Relaxed point defects in Cr (Pm-3n)

Each is one defect in a periodic cell, named by the atoms that it adds and removes. Nearby atoms may have rearranged, and its site needn't be the most stable one. Unless it was free, the lattice is the bulk crystal's, which may come from another functional.

Ir in place of one Cr atom (Cr71Ir), relaxed in r2SCAN:
72
Lattice="0 -4.5087 -9.0174 -9.0174 0 4.5087 -4.5087 9.0174 0" pbc="T T T"
Cr -4.511 2.219 -7.867
Cr -2.255 -2.254 -6.763
Cr -5.637 -0.007 -6.763
Cr -3.381 -0.008 -6.765
Cr -6.764 2.254 -6.762
Cr -7.892 4.508 -6.756
Cr -5.66 4.507 -6.729
Cr -4.501 -2.257 -5.637
Cr -4.507 2.245 -5.633
Cr -9.01 2.255 -5.636
Cr -6.728 -3.359 -4.506
Cr -6.754 -1.124 -4.51
Cr -2.252 -1.128 -4.516
Cr -9.016 -0.006 -4.506
Cr -4.507 -0.002 -4.511
Cr -11.264 1.126 -4.508
Cr -6.76 1.125 -4.51
Cr -2.254 1.128 -4.516
Cr -11.238 3.357 -4.507
Cr -6.762 3.377 -4.502
Cr -9.024 4.506 -4.507
Cr -4.512 4.507 -4.515
Cr -6.762 5.636 -4.501
Cr -4.502 -2.255 -3.381
Cr -9.016 -2.22 -3.357
Cr -9.011 2.255 -3.377
Cr -4.507 2.251 -3.383
Cr -4.509 6.756 -3.383
Cr -6.762 -2.254 -2.254
Cr -10.145 0.008 -2.255
Cr -7.886 0.007 -2.255
Cr -5.634 -0.001 -2.257
Cr -3.385 -0.002 -2.264
Cr -1.15 0.002 -2.289
Cr -11.271 2.254 -2.254
Cr -6.763 2.254 -2.254
Cr -2.255 2.255 -2.255
Cr -7.892 4.51 -2.251
Cr -5.64 4.502 -2.254
Cr -3.381 4.501 -2.254
Cr -6.764 6.762 -2.255
Cr -12.376 4.506 -2.219
Cr -10.142 4.51 -2.245
Cr -4.51 6.729 -1.151
Cr -9.017 -2.247 -1.126
Cr -9.019 2.257 -1.125
Cr -4.515 2.254 -1.132
Cr -9.024 6.763 -1.128
Cr -6.764 -1.128 -0.008
Cr -9.014 0.001 0.006
Cr -4.502 0.003 -0.001
Ir 0 0 0
Cr -6.764 1.132 -0.007
Cr -2.288 1.151 -0.001
Cr -11.272 3.381 0.007
Cr -6.766 3.383 0.001
Cr -2.262 3.383 -0.001
Cr -9.019 4.511 0.002
Cr -4.51 4.515 -0.003
Cr -11.274 5.637 0.008
Cr -6.773 5.633 0.002
Cr -6.798 7.867 -0.002
Cr -9.019 2.264 1.124
Cr -4.516 2.254 1.128
Cr -9.025 6.765 1.128
Cr -7.866 0.001 2.22
Cr -5.634 0.001 2.247
Cr -6.762 2.255 2.254
Cr -10.146 4.516 2.257
Cr -7.89 4.516 2.255
Cr -11.271 6.763 2.254
Cr -9.015 2.289 3.359
